Relaxed structures: Im-3m Na(100) on P4/mmm NbRu(101)

3 cells of Na(100) on 4 of NbRu(101), with [01-1] along [010]; the film is strained by +2.8% and +2.7% in the plane and −3.0% along its normal. The learned potential PET-MAD placed the film on the substrate, for up to three pairs of terminations. DFT then relaxed up to 6 Å on each side of the interface, with the rest of the substrate held and the rest of the film rigid, and the same atoms of each slab alone.

The strained slab of Im-3m Na(100) alone (Na18), relaxed in r2SCAN+rVV10:
18
Lattice="-6.0773 0 0 -3.0387 -9.118 0 0 0 24" pbc="T T F"
Na -4.525 -3.155 6.946
Na -7.561 -6.2 6.961
Na -1.498 -0.115 6.96
Na -4.523 -6.201 9.012
Na -1.497 -3.156 9.011
Na -4.544 -0.12 9.019
Na -7.566 -6.198 10.993
Na -4.539 -3.167 10.992
Na -1.498 -0.123 10.992
Na -4.534 -6.204 13.009
Na -1.495 -3.164 13.009
Na -4.534 -0.125 13.009
Na -7.585 -6.218 15.027
Na -4.546 -3.179 15.027
Na -1.507 -0.14 15.027
Na -4.546 -6.214 17.054
Na -1.507 -3.175 17.054
Na -4.546 -0.136 17.054
